Relaxed structures from a DFT study of Ga on In's site at the I2 stacking fault on (0001) in InN (P63mc)

They can include metastable forms and reference structures, such as a clean host or a free molecule. Learned potentials proposed many of the starting structures, and made any amorphous part.

A guest at one site (GaIn95N96), relaxed in r2SCAN:
192
Lattice="10.6427 -6.1446 0 0 12.2892 0 -1.7738 -1.0241 22.9259" pbc="T T T"
N 0.002 0.002 2.149
N 5.323 -3.072 2.153
N 8.869 -3.071 2.153
N 3.548 0.001 2.151
N 7.096 0.002 2.151
N 1.775 3.074 2.151
N 5.323 3.074 2.152
N 8.871 3.074 2.155
N 0 6.147 2.153
N 3.549 6.145 2.151
N 7.097 6.147 2.155
N 1.774 9.217 2.153
In 3.549 -2.047 2.848
In 1.775 1.025 2.847
In 5.322 1.025 2.847
In 0.001 4.098 2.847
In 3.548 4.097 2.847
In 7.096 4.098 2.849
In 8.873 -5.12 2.85
In 7.095 -2.045 2.85
In 8.868 1.025 2.851
In 1.776 7.168 2.85
In 5.321 7.169 2.851
In 0.002 10.245 2.85
N 8.877 -5.12 5.022
N 3.549 -2.047 5.017
N 7.094 -2.042 5.021
N 1.778 1.026 5.015
N 5.32 1.026 5.015
N 8.864 1.024 5.022
N 0.002 4.097 5.017
N 3.549 4.094 5.015
N 7.096 4.097 5.018
N 1.779 7.164 5.021
N 5.319 7.164 5.022
N 0.004 10.248 5.022
In 5.322 -3.074 5.712
In 8.868 -3.069 5.711
In 0.011 0.007 5.727
In 3.549 0.002 5.715
In 7.087 0.006 5.727
In 1.776 3.073 5.715
In 5.322 3.073 5.715
In 8.873 3.076 5.711
In -0.002 6.146 5.712
In 3.549 6.134 5.727
In 7.1 6.146 5.711
In 1.776 9.215 5.711
N 5.32 -3.082 7.88
N 8.863 -3.065 7.879
N 0.026 0.015 7.903
N 3.549 -0.003 7.882
N 7.071 0.014 7.903
N 1.772 3.074 7.882
N 5.325 3.074 7.882
N 8.878 3.079 7.88
N -0.008 6.148 7.88
N 3.549 6.116 7.903
N 7.106 6.148 7.88
N 1.777 9.207 7.879
In 8.879 -5.114 8.579
In 3.549 -2.054 8.574
In 7.086 -2.044 8.579
In 1.803 1.04 8.616
In 5.295 1.04 8.616
In 8.861 1.031 8.579
In -0.004 4.099 8.574
In 3.549 4.064 8.615
In 7.101 4.099 8.574
In 1.773 7.158 8.579
In 5.324 7.158 8.579
In 0.011 10.245 8.579
N 3.548 -2.053 10.746
N -0.003 4.097 10.746
N 7.099 4.097 10.746
N 8.896 -5.109 10.753
N 7.072 -2.032 10.753
N 8.843 1.035 10.753
N 1.915 1.105 10.805
N 5.181 1.105 10.805
N 3.548 3.932 10.805
N 1.777 7.139 10.753
N 5.319 7.139 10.753
N 0.024 10.257 10.753
In 7.095 -4.097 11.446
In 1.8 -0.986 11.45
In 5.295 -0.986 11.45
In 8.864 -1.022 11.447
In 0.047 2.05 11.45
In 7.048 2.05 11.45
In 1.795 5.077 11.45
In 5.3 5.077 11.449
In 8.874 5.122 11.447
In 0 8.192 11.446
In 3.548 8.186 11.447
Ga 3.548 2.047 11.454
N 3.547 2.046 13.449
N 7.094 -4.098 13.618
N 1.773 -1.02 13.619
N 5.32 -1.021 13.619
N 8.871 -1.027 13.619
N 0.004 2.044 13.62
N 7.09 2.044 13.619
N 1.777 5.116 13.619
N 5.316 5.116 13.619
N 8.865 5.117 13.619
N -0.001 8.191 13.618
N 3.547 8.194 13.619
In 5.32 -3.069 14.315
In 8.872 -3.076 14.315
In -0.004 -0.003 14.318
In 3.547 0.027 14.279
In 7.097 -0.003 14.318
In 1.797 3.057 14.279
In 5.296 3.056 14.279
In 8.863 3.068 14.315
In 0.003 6.14 14.315
In 3.547 6.146 14.318
In 7.09 6.14 14.315
In 1.773 9.22 14.315
N 5.32 -3.072 16.484
N 8.869 -3.074 16.484
N -0.002 -0.002 16.485
N 3.546 0.011 16.454
N 7.095 -0.002 16.485
N 1.783 3.065 16.454
N 5.309 3.065 16.454
N 8.866 3.07 16.484
N 0 6.142 16.484
N 3.546 6.144 16.485
N 7.092 6.142 16.484
N 1.773 9.217 16.484
In 7.094 -4.098 17.178
In 1.778 -1.02 17.168
In 5.314 -1.02 17.168
In 8.868 -1.025 17.179
In 0.006 2.05 17.168
In 3.546 2.047 17.184
In 7.086 2.05 17.168
In 1.774 5.112 17.168
In 5.319 5.112 17.168
In 8.867 5.119 17.179
In -0.001 8.192 17.178
In 3.546 8.192 17.179
N 7.094 -4.097 19.347
N 1.776 -1.023 19.34
N 5.318 -1.023 19.34
N 8.868 -1.024 19.348
N 0.002 2.05 19.34
N 3.547 2.048 19.349
N 7.091 2.05 19.34
N 1.773 5.117 19.34
N 5.321 5.117 19.34
N 8.868 5.12 19.348
N -0.001 8.193 19.347
N 3.547 8.192 19.348
In 5.321 -3.071 20.04
In 8.869 -3.073 20.041
In 0.001 0.001 20.037
In 3.547 -0.001 20.044
In 7.092 0.001 20.038
In 1.772 3.073 20.044
In 5.322 3.073 20.046
In 8.866 3.071 20.04
In 0.001 6.144 20.04
In 3.547 6.142 20.038
In 7.092 6.144 20.04
In 1.773 9.218 20.041
N 5.321 -3.071 22.211
N 8.869 -3.072 22.211
N 0.001 0.001 22.208
N 3.548 0.001 22.213
N 7.095 0.002 22.209
N 1.774 3.073 22.213
N 5.322 3.074 22.214
N 8.868 3.072 22.211
N 0.001 6.145 22.211
N 3.548 6.145 22.209
N 7.094 6.145 22.211
N 1.774 9.218 22.211
In 8.869 -7.168 22.904
In 3.548 -4.096 22.907
In 7.095 -4.096 22.908
In 1.773 -1.023 22.907
In 5.322 -1.023 22.908
In 8.869 -1.023 22.907
In 0 2.048 22.907
In 3.548 2.049 22.909
In 7.096 2.048 22.91
In 1.774 5.122 22.908
In 5.321 5.122 22.91
In 0 8.193 22.908

A guest at one site (GaIn95N96), relaxed in r2SCAN:
192
Lattice="10.6427 -6.1446 0 0 12.2892 0 -1.7738 -1.0241 22.9259" pbc="T T T"
N -0.001 -0.001 2.147
N 3.55 -0.001 2.148
N 1.774 3.074 2.148
N 5.319 -3.071 2.16
N 8.873 -3.074 2.162
N 7.093 0.002 2.16
N 5.319 3.07 2.163
N 8.873 3.073 2.16
N 0 6.141 2.16
N 3.549 6.141 2.16
N 7.099 6.147 2.16
N 1.774 9.22 2.162
In 1.774 1.024 2.833
In 8.876 -5.124 2.86
In 3.547 -2.041 2.86
In 7.096 -2.049 2.85
In 5.315 1.021 2.86
In 8.87 1.024 2.854
In 0.006 4.092 2.86
In 3.542 4.092 2.86
In 7.095 4.096 2.85
In 1.774 7.169 2.85
In 5.322 7.169 2.854
In 0.001 10.248 2.86
N 8.886 -5.127 5.033
N 3.546 -2.031 5.033
N 7.096 -2.049 5.019
N 1.774 1.024 4.988
N 5.306 1.018 5.033
N 8.87 1.024 5.025
N 0.014 4.085 5.033
N 3.535 4.085 5.033
N 7.096 4.096 5.019
N 1.775 7.169 5.019
N 5.322 7.168 5.025
N 0.003 10.258 5.033
In 5.318 -3.067 5.714
In 8.87 -3.072 5.713
In 0.03 0.017 5.746
In 3.519 0.017 5.746
In 7.09 0.001 5.714
In 1.775 3.038 5.746
In 5.322 3.072 5.713
In 8.874 3.077 5.714
In 0.003 6.138 5.714
In 3.546 6.138 5.714
In 7.102 6.146 5.714
In 1.775 9.217 5.713
N 5.301 -3.054 7.883
N 8.867 -3.071 7.879
N 7.069 0.01 7.883
N 0.143 0.082 7.93
N 3.406 0.082 7.93
N 1.775 2.908 7.93
N 5.325 3.074 7.879
N 8.892 3.09 7.883
N 0.006 6.117 7.883
N 3.544 6.116 7.883
N 7.123 6.154 7.883
N 1.775 9.213 7.879
In 8.917 -5.119 8.571
In 3.524 -2.008 8.571
In 7.093 -2.046 8.574
Ga 1.775 1.024 8.578
In 5.275 1.025 8.571
In 8.87 1.024 8.567
In 0.023 4.055 8.571
In 3.526 4.055 8.571
In 7.1 4.098 8.574
In 1.775 7.164 8.574
In 5.322 7.168 8.567
In 0.026 10.281 8.571
N 1.775 1.024 10.572
N 8.875 -5.125 10.741
N 7.1 -2.05 10.746
N 3.55 -2.042 10.741
N 5.317 1.02 10.741
N 8.87 1.024 10.74
N 0.007 4.094 10.741
N 3.542 4.094 10.741
N 7.092 4.094 10.746
N 1.775 7.173 10.746
N 5.322 7.169 10.74
N 0 10.247 10.741
In 7.101 -4.101 11.441
In 1.775 -0.997 11.403
In 5.326 -1.026 11.447
In 8.876 -1.026 11.441
In 0.024 2.035 11.403
In 3.525 2.035 11.402
In 7.091 2.043 11.441
In 1.775 5.124 11.447
In 5.316 5.118 11.441
In 8.866 5.118 11.447
In -0.001 8.199 11.441
In 3.55 8.199 11.441
N 7.099 -4.1 13.616
N 1.774 -1.011 13.584
N 5.324 -1.026 13.62
N 8.874 -1.025 13.616
N 0.012 2.041 13.584
N 3.536 2.041 13.583
N 7.092 2.045 13.616
N 1.774 5.123 13.619
N 5.317 5.119 13.616
N 8.867 5.119 13.62
N -0.001 8.197 13.616
N 3.549 8.197 13.616
In 5.326 -3.074 14.318
In 8.88 -3.079 14.303
In 0.001 0 14.308
In 3.547 0 14.308
In 7.099 -0.003 14.318
In 1.774 3.071 14.308
In 5.311 3.066 14.303
In 8.865 3.071 14.318
In 0.001 6.148 14.318
In 3.547 6.149 14.318
In 7.092 6.141 14.318
In 1.774 9.229 14.303
N 5.323 -3.073 16.486
N 8.873 -3.075 16.475
N 0.001 0 16.478
N 3.547 0 16.478
N 7.096 -0.001 16.487
N 1.774 3.072 16.478
N 5.317 3.07 16.475
N 8.867 3.071 16.487
N 0.001 6.145 16.486
N 3.547 6.146 16.487
N 7.094 6.143 16.487
N 1.774 9.221 16.475
In 7.098 -4.096 17.178
In 1.774 -1.023 17.179
In 5.321 -1.024 17.179
In 8.871 -1.027 17.179
In 0.002 2.048 17.179
In 3.547 2.047 17.179
In 7.092 2.048 17.179
In 1.774 5.12 17.179
In 5.32 5.117 17.179
In 8.87 5.121 17.178
In 0.002 8.195 17.178
In 3.546 8.195 17.179
N 7.096 -4.096 19.348
N 1.775 -1.024 19.348
N 5.322 -1.024 19.35
N 8.87 -1.024 19.349
N 0.001 2.049 19.348
N 3.548 2.048 19.348
N 7.093 2.048 19.349
N 1.774 5.12 19.35
N 5.321 5.119 19.349
N 8.869 5.12 19.348
N 0.001 8.192 19.348
N 3.548 8.193 19.349
In 5.322 -3.073 20.047
In 8.869 -3.072 20.046
In 0 0 20.044
In 3.549 0 20.046
In 7.095 0 20.046
In 1.775 3.073 20.046
In 5.321 3.072 20.05
In 8.869 3.071 20.043
In 0 6.145 20.047
In 3.548 6.145 20.046
In 7.094 6.145 20.043
In 1.774 9.216 20.046
N 5.322 -3.073 22.219
N 8.868 -3.072 22.215
N 0 0 22.213
N 3.549 0.001 22.215
N 7.095 0 22.218
N 1.776 3.072 22.215
N 5.321 3.072 22.221
N 8.869 3.07 22.213
N 0 6.145 22.219
N 3.548 6.144 22.218
N 7.094 6.146 22.213
N 1.773 9.215 22.215
In 7.096 -4.097 22.916
In 1.775 -1.025 22.907
In 5.321 -1.023 22.915
In 0 2.05 22.907
In 3.547 2.047 22.917
In 7.097 2.048 22.915
In -1.774 5.119 22.915
In 1.775 5.119 22.915
In 5.323 5.122 22.915
In 8.867 5.119 22.905
In 0 8.194 22.916
In 3.547 8.193 22.915

A guest at one site (GaIn95N96), relaxed in r2SCAN:
192
Lattice="10.6427 -6.1446 0 0 12.2892 0 -1.7738 -1.0241 22.9259" pbc="T T T"
N 5.321 -3.071 2.146
N 8.87 -3.072 2.145
N 3.549 0.001 2.15
N 7.096 0.002 2.148
N 1.775 3.073 2.15
N 5.322 3.073 2.145
N 8.871 3.074 2.147
N 0.001 6.144 2.146
N 3.549 6.145 2.148
N 7.097 6.147 2.147
N 1.775 9.218 2.145
N 0.001 0.001 2.15
In 8.87 -5.119 2.845
In 3.548 -2.047 2.844
In 7.096 -2.048 2.842
In 1.775 1.025 2.847
In 5.322 1.026 2.845
In 8.871 1.025 2.843
In 0 4.097 2.844
In 3.55 4.097 2.845
In 7.097 4.098 2.841
In 1.774 7.17 2.842
In 5.323 7.17 2.843
In 0.002 10.241 2.845
N 8.871 -5.119 5.015
N 3.547 -2.046 5.014
N 7.096 -2.048 5.013
N 1.775 1.026 5.016
N 5.322 1.028 5.016
N 8.873 1.025 5.014
N 0.002 4.096 5.014
N 3.551 4.096 5.016
N 7.099 4.099 5.012
N 1.773 7.17 5.013
N 5.324 7.172 5.014
N 0.002 10.242 5.015
In 5.32 -3.069 5.712
In 8.87 -3.071 5.712
In 0.002 0.001 5.712
In 3.549 0.002 5.713
In 7.097 0.001 5.706
In 1.776 3.074 5.713
In 5.327 3.076 5.714
In 8.871 3.074 5.712
In 0.002 6.142 5.712
In 3.549 6.147 5.706
In 7.097 6.146 5.711
In 1.775 9.218 5.713
N 5.313 -3.065 7.884
N 8.869 -3.072 7.882
N 0.002 0.001 7.882
N 3.55 0.003 7.883
N 7.097 0.001 7.874
N 1.778 3.073 7.883
N 5.333 3.079 7.884
N 8.872 3.072 7.882
N 0.002 6.134 7.884
N 3.549 6.146 7.874
N 7.097 6.148 7.882
N 1.774 9.217 7.882
In 8.871 -5.12 8.583
In 3.54 -2.042 8.593
In 7.093 -2.045 8.575
In 1.775 1.025 8.583
In 5.327 1.028 8.575
In 8.871 1.021 8.574
In 0.002 4.086 8.593
In 3.554 4.1 8.575
In 7.107 4.103 8.593
In 1.775 7.165 8.575
In 5.32 7.172 8.574
In 0.002 10.243 8.583
N 7.086 -2.044 10.749
N 5.331 1.031 10.749
N 8.872 1.013 10.749
N 3.559 4.101 10.749
N 1.774 7.158 10.749
N 5.314 7.175 10.749
N 8.868 -5.119 10.756
N 3.524 -2.034 10.775
N 1.778 1.026 10.756
N 0.001 4.068 10.775
N 7.122 4.111 10.775
N 0.001 10.238 10.756
In 7.09 -4.093 11.448
In 3.555 2.052 11.448
In 0.001 8.186 11.448
In 1.747 -1.008 11.495
In 5.314 -1.017 11.456
In 8.868 -1.035 11.456
In 0.001 2.016 11.495
In 7.107 2.052 11.456
In 1.777 5.109 11.456
In 5.331 5.128 11.456
In 8.898 5.137 11.495
In 3.538 8.197 11.456
N 7.089 -4.094 13.619
N 8.871 -1.056 13.631
N 5.294 -1.012 13.631
N 3.554 2.051 13.619
N 7.121 2.064 13.631
N 1.772 5.089 13.631
N 5.349 5.133 13.631
N 0 8.184 13.619
N 3.523 8.208 13.631
N 1.634 -0.944 13.686
N 0 1.885 13.686
N 9.01 5.2 13.686
In 5.314 -3.07 14.321
In 8.886 -3.118 14.323
Ga 0 -0.002 14.333
In 3.501 0.006 14.323
In 7.095 -0.001 14.32
In 1.757 3.027 14.323
In 5.329 3.075 14.321
In 8.899 3.108 14.323
In 0 6.135 14.321
In 3.548 6.143 14.32
In 7.142 6.151 14.323
In 1.744 9.252 14.323
N 0 -0.002 16.321
N 5.318 -3.073 16.487
N 8.868 -3.079 16.487
N 3.543 0.001 16.487
N 7.095 -0.002 16.486
N 1.773 3.065 16.487
N 5.323 3.072 16.487
N 8.873 3.073 16.487
N -0.001 6.14 16.487
N 3.547 6.143 16.486
N 7.099 6.145 16.487
N 1.769 9.217 16.487
In 1.75 -1.012 17.141
In 0 2.018 17.14
In 8.893 5.133 17.14
In 7.091 -4.096 17.181
In 5.316 -1.023 17.177
In 8.869 -1.031 17.177
In 3.551 2.048 17.181
In 7.099 2.049 17.177
In 1.773 5.113 17.177
In 5.326 5.121 17.177
In 0 8.187 17.181
In 3.543 8.194 17.177
N 7.094 -4.097 19.348
N 1.763 -1.019 19.316
N 5.319 -1.025 19.346
N 8.869 -1.027 19.346
N 0 2.034 19.316
N 3.548 2.047 19.348
N 7.096 2.048 19.346
N 1.773 5.117 19.346
N 5.323 5.12 19.346
N 8.879 5.125 19.316
N 0 8.19 19.348
N 3.546 8.193 19.346
In 5.32 -3.073 20.041
In 8.875 -3.079 20.03
In 0 -0.001 20.045
In 3.54 -0.004 20.03
In 7.095 -0.001 20.04
In 1.767 3.066 20.03
In 5.322 3.071 20.041
In 8.87 3.079 20.03
In 0 6.142 20.041
In 3.547 6.143 20.04
In 7.102 6.141 20.03
In 1.772 9.223 20.03
N 5.322 -3.072 22.21
N 8.872 -3.075 22.202
N 0 0 22.211
N 3.545 -0.002 22.202
N 7.095 0 22.209
N 1.771 3.07 22.202
N 5.321 3.072 22.21
N 8.869 3.076 22.202
N 0 6.144 22.21
N 3.548 6.144 22.209
N 7.098 6.143 22.202
N 1.774 9.22 22.202
In 7.097 -4.098 22.9
In 1.775 -1.024 22.907
In 5.32 -1.023 22.903
In 8.869 -1.026 22.902
In 0 2.048 22.907
In 3.546 2.047 22.899
In 7.097 2.049 22.902
In 1.774 5.118 22.903
In 5.323 5.122 22.902
In 8.869 5.12 22.907
In 0 8.195 22.9
In 3.546 8.194 22.902

A guest at one site (GaIn95N96), relaxed in r2SCAN:
192
Lattice="10.6427 -6.1446 0 0 12.2892 0 -1.7738 -1.0241 22.9259" pbc="T T T"
In 8.87 -3.08 -0.002
In 3.541 0.004 -0.002
In 1.773 3.065 -0.002
In 8.875 3.077 -0.002
In 7.102 6.148 -0.002
In 1.767 9.222 -0.002
N 0 0.001 2.129
N 5.323 -3.072 2.157
N 8.872 -3.089 2.171
N 3.531 0.007 2.172
N 7.095 0.001 2.164
N 1.771 3.055 2.172
N 5.321 3.072 2.157
N 8.883 3.084 2.171
N 0 6.146 2.157
N 3.548 6.145 2.164
N 7.112 6.152 2.171
N 1.76 9.228 2.171
In 3.549 -2.048 2.849
In 0 4.098 2.849
In 7.094 4.096 2.849
In 8.898 -5.137 2.886
In 7.1 -2.053 2.853
In 1.745 1.008 2.887
In 5.315 1.023 2.853
In 8.871 1.031 2.853
In 3.543 4.092 2.853
In 1.772 7.176 2.853
In 5.328 7.168 2.853
In 0 10.275 2.886
N 3.554 -2.052 5.013
N 7.119 -2.066 5.022
N 5.294 1.013 5.022
N 8.873 1.054 5.022
N 0 4.105 5.013
N 3.524 4.079 5.022
N 7.089 4.093 5.013
N 1.77 7.199 5.022
N 5.349 7.158 5.022
N 9.011 -5.202 5.072
N 1.632 0.943 5.072
N 0 10.405 5.072
In 5.328 -3.075 5.709
In 8.898 -3.109 5.706
Ga 0 0.001 5.718
In 3.501 -0.006 5.706
In 7.095 0.001 5.703
In 1.745 3.036 5.706
In 5.316 3.069 5.709
In 8.886 3.117 5.706
In 3.548 6.145 5.703
In 7.142 6.138 5.706
In 0 6.152 5.709
In 1.757 9.261 5.706
N 0 0.001 7.706
N 5.325 -3.074 7.875
N 8.875 -3.074 7.87
N 3.543 -0.003 7.87
N 7.096 0.001 7.869
N 1.769 3.071 7.87
N 5.318 3.071 7.875
N 8.869 3.079 7.87
N 0 6.149 7.875
N 3.548 6.145 7.869
N 7.1 6.142 7.87
N 1.775 9.223 7.87
In 8.892 -5.133 8.526
In 1.751 1.011 8.526
In 0 10.268 8.526
In 3.551 -2.05 8.57
In 7.102 -2.05 8.564
In 5.317 1.02 8.564
In 8.868 1.031 8.564
In 0 4.101 8.57
In 3.541 4.095 8.564
In 7.092 4.095 8.57
In 1.776 7.176 8.564
In 5.327 7.165 8.564
N 8.881 -5.127 10.707
N 3.551 -2.049 10.743
N 7.1 -2.049 10.739
N 1.762 1.018 10.707
N 5.318 1.021 10.739
N 8.868 1.029 10.739
N 0 4.1 10.743
N 3.543 4.096 10.739
N 7.092 4.095 10.743
N 1.776 7.174 10.739
N 5.325 7.166 10.739
N 0 10.255 10.707
In 7.106 -4.102 11.429
In 1.774 -1.023 11.434
In 5.325 -1.027 11.445
In 8.87 -1.019 11.445
In 0 2.048 11.434
In 3.536 2.042 11.429
In 7.091 2.047 11.445
In 1.773 5.126 11.445
In 5.318 5.118 11.445
In 8.87 5.121 11.433
In 0 8.206 11.429
In 3.552 8.192 11.445
N 7.1 -4.099 13.607
N 1.773 -1.023 13.61
N 5.323 -1.025 13.62
N 8.87 -1.021 13.619
N 0 2.048 13.61
N 3.542 2.045 13.607
N 7.093 2.048 13.62
N 1.773 5.123 13.62
N 5.319 5.119 13.62
N 8.87 5.121 13.61
N 0 8.199 13.607
N 3.55 8.193 13.619
In 5.326 -3.075 14.317
In 8.87 -3.071 14.316
In 0 0.001 14.315
In 3.547 -0.001 14.317
In 7.095 0 14.323
In 1.773 3.073 14.317
In 5.316 3.069 14.316
In 8.868 3.074 14.315
In 3.547 6.145 14.323
In 7.096 6.144 14.315
In 0 6.151 14.317
In 1.775 9.218 14.316
N 5.322 -3.073 16.487
N 8.869 -3.071 16.486
N 0.001 0.001 16.485
N 3.548 0.001 16.487
N 7.095 -0.001 16.492
N 1.774 3.073 16.487
N 5.318 3.071 16.486
N 8.869 3.072 16.486
N 0 6.146 16.487
N 3.547 6.146 16.492
N 7.095 6.145 16.486
N 1.775 9.217 16.486
In 7.096 -4.096 17.183
In 1.774 -1.024 17.183
In 5.321 -1.025 17.186
In 8.87 -1.024 17.187
In 0 2.049 17.182
In 3.546 2.048 17.188
In 7.094 2.049 17.182
In 1.773 5.121 17.186
In 5.321 5.119 17.182
In 8.869 5.121 17.181
In 0.001 8.194 17.183
In 3.548 8.194 17.187
N 7.096 -4.094 19.353
N 1.775 -1.025 19.352
N 5.321 -1.024 19.356
N 8.869 -1.024 19.358
N 3.547 2.048 19.359
N 7.093 2.049 19.352
N -0.001 2.05 19.352
N 1.773 5.121 19.356
N 5.321 5.119 19.352
N 8.869 5.121 19.35
N 0.002 8.193 19.353
N 3.548 8.194 19.358
In 0.001 0.001 20.044
In 8.869 3.072 20.044
In 7.094 6.145 20.044
In 5.323 -3.072 20.053
In 8.869 -3.073 20.055
In 3.546 -0.001 20.053
In 7.094 0.002 20.052
In 1.772 3.072 20.053
In 5.322 3.073 20.055
In 0.001 6.147 20.053
In 3.549 6.144 20.052
In 1.773 9.218 20.055
N 5.325 -3.073 22.224
N 8.869 -3.075 22.227
N 0.001 0.001 22.211
N 3.545 -0.002 22.224
N 7.094 0.004 22.224
N 1.77 3.072 22.224
N 5.324 3.074 22.227
N 8.869 3.072 22.211
N 0.001 6.149 22.224
N 3.55 6.142 22.224
N 7.094 6.145 22.211
N 1.771 9.219 22.227
In 3.548 -4.096 22.914
In 5.321 -1.024 22.918
In 3.548 2.049 22.914
In -1.774 5.121 22.914
In 1.774 5.121 22.918
In 8.869 5.121 22.899

A guest at one site (GaIn95N96), relaxed in r2SCAN:
192
Lattice="10.6427 -6.1446 0 0 12.2892 0 -1.7738 -1.0241 22.9259" pbc="T T T"
N 5.32 -3.071 2.144
N 8.869 -3.071 2.146
N 0.012 0.007 2.115
N 3.537 0.007 2.115
N 7.094 0.001 2.144
N 1.774 3.06 2.115
N 5.323 3.073 2.146
N 8.871 3.074 2.144
N 0.001 6.143 2.144
N 3.548 6.143 2.144
N 7.097 6.146 2.144
N 1.775 9.216 2.146
In 8.877 -5.123 2.828
In 3.547 -2.04 2.829
In 7.095 -2.047 2.839
In 1.774 1.024 2.843
In 5.315 1.022 2.829
In 8.869 1.024 2.838
In 0.007 4.092 2.829
In 3.542 4.092 2.829
In 7.096 4.097 2.839
In 1.774 7.168 2.839
In 5.322 7.169 2.838
In 0.002 10.249 2.828
N 8.872 -5.122 5
N 3.548 -2.045 5
N 7.096 -2.048 5.008
N 1.775 1.025 5.009
N 5.319 1.023 5
N 8.869 1.024 5.008
N 0.003 4.095 5
N 3.545 4.095 5
N 7.095 4.096 5.008
N 1.775 7.169 5.008
N 5.321 7.169 5.008
N 0.001 10.244 5
In 5.321 -3.071 5.701
In 8.871 -3.072 5.698
In 0 0 5.705
In 3.549 0 5.705
In 7.094 0.001 5.702
In 1.775 3.074 5.705
In 5.32 3.071 5.698
In 8.871 3.073 5.7
In 0.001 6.144 5.701
In 3.548 6.143 5.702
In 7.097 6.146 5.7
In 1.775 9.219 5.698
N 5.322 -3.072 7.871
N 8.87 -3.071 7.869
N 0.001 0.001 7.873
N 3.549 0 7.874
N 7.095 0.001 7.873
N 1.775 3.074 7.874
N 5.32 3.072 7.869
N 8.87 3.073 7.87
N 0.001 6.146 7.871
N 3.548 6.144 7.873
N 7.096 6.145 7.87
N 1.775 9.217 7.869
In 8.869 -5.119 8.57
In 3.549 -2.049 8.571
In 7.096 -2.048 8.571
In 1.775 1.025 8.572
In 5.322 1.025 8.574
In 8.87 1.025 8.572
In 0 4.098 8.571
In 3.549 4.097 8.574
In 7.095 4.096 8.568
In 1.774 7.169 8.571
In 5.322 7.169 8.572
In 0.001 10.24 8.57
N 8.869 -5.119 10.745
N 3.55 -2.049 10.746
N 7.095 -2.048 10.748
N 1.775 1.025 10.746
N 8.87 1.024 10.749
N 0 4.099 10.746
N 7.094 4.096 10.744
N 1.774 7.169 10.748
N 5.322 7.17 10.749
N 0.001 10.24 10.745
N 5.322 1.026 10.751
N 3.549 4.096 10.751
In 1.776 -1.025 11.447
In 0 2.05 11.447
In 8.868 5.12 11.446
In 7.097 -4.096 11.457
In 5.321 -1.023 11.455
In 8.869 -1.024 11.455
In 3.547 2.048 11.458
In 7.097 2.049 11.455
In 1.775 5.12 11.455
In 5.323 5.122 11.455
In 0.001 8.194 11.457
In 3.547 8.193 11.455
N 7.099 -4.098 13.634
N 1.775 -1.025 13.62
N 5.319 -1.022 13.632
N 8.869 -1.027 13.632
N 0 2.05 13.62
N 3.545 2.047 13.636
N 7.099 2.05 13.632
N 1.775 5.117 13.632
N 5.325 5.123 13.632
N 8.868 5.12 13.618
N 0.001 8.196 13.634
N 3.545 8.194 13.632
In 5.322 -3.072 14.328
In 8.875 -3.076 14.338
In 0 0 14.313
In 3.541 -0.003 14.338
In 7.095 0 14.332
In 1.768 3.068 14.338
In 5.322 3.072 14.329
In 8.87 3.08 14.338
In 0 6.145 14.328
In 3.548 6.145 14.332
In 7.102 6.142 14.338
In 1.774 9.224 14.338
N 5.321 -3.072 16.497
N 8.883 -3.083 16.511
N 0 0 16.469
N 3.532 -0.006 16.511
N 7.096 0 16.503
N 1.76 3.061 16.511
N 5.323 3.073 16.497
N 8.872 3.09 16.511
N 0 6.144 16.497
N 3.548 6.145 16.503
N 7.112 6.138 16.511
N 1.772 9.234 16.511
In 7.095 -4.096 17.189
In 1.745 -1.007 17.226
In 5.315 -1.022 17.192
In 8.871 -1.031 17.192
In 0 2.015 17.226
In 3.549 2.049 17.189
In 7.101 2.053 17.192
In 1.772 5.114 17.192
In 5.329 5.122 17.192
In 8.898 5.137 17.226
In 0 8.192 17.189
In 3.543 8.198 17.192
N 7.09 -4.093 19.353
N 8.873 -1.054 19.361
N 5.294 -1.012 19.361
N 1.633 -0.942 19.411
N 0.001 1.884 19.411
N 3.554 2.052 19.353
N 7.12 2.066 19.361
N 1.771 5.091 19.361
N 5.35 5.132 19.361
N 9.011 5.202 19.411
N 0.001 8.186 19.353
N 3.524 8.211 19.361
In 5.316 -3.069 20.048
In 8.887 -3.116 20.046
In 3.501 0.006 20.046
In 7.096 0 20.043
In 1.756 3.029 20.046
In 5.328 3.076 20.048
In 8.898 3.11 20.046
In 0 6.138 20.048
In 3.548 6.145 20.043
In 7.142 6.151 20.046
In 1.746 9.254 20.046
Ga 0 0 20.057
N 0 0 22.045
N 5.319 -3.071 22.213
N 8.87 -3.078 22.211
N 3.543 0.002 22.211
N 7.096 0 22.21
N 1.774 3.067 22.211
N 5.324 3.074 22.213
N 8.874 3.075 22.211
N 0 6.142 22.213
N 3.548 6.145 22.21
N 7.1 6.147 22.211
N 1.77 9.22 22.211
In 7.093 -4.095 22.904
In -1.749 -1.01 22.865
In 1.75 -1.01 22.865
In 5.317 -1.021 22.901
In 8.869 -1.03 22.901
In 0.001 2.02 22.865
In 3.551 2.05 22.904
In 7.101 2.051 22.901
In 1.775 5.115 22.901
In 5.327 5.124 22.901
In 0.001 8.19 22.904
In 3.543 8.195 22.901
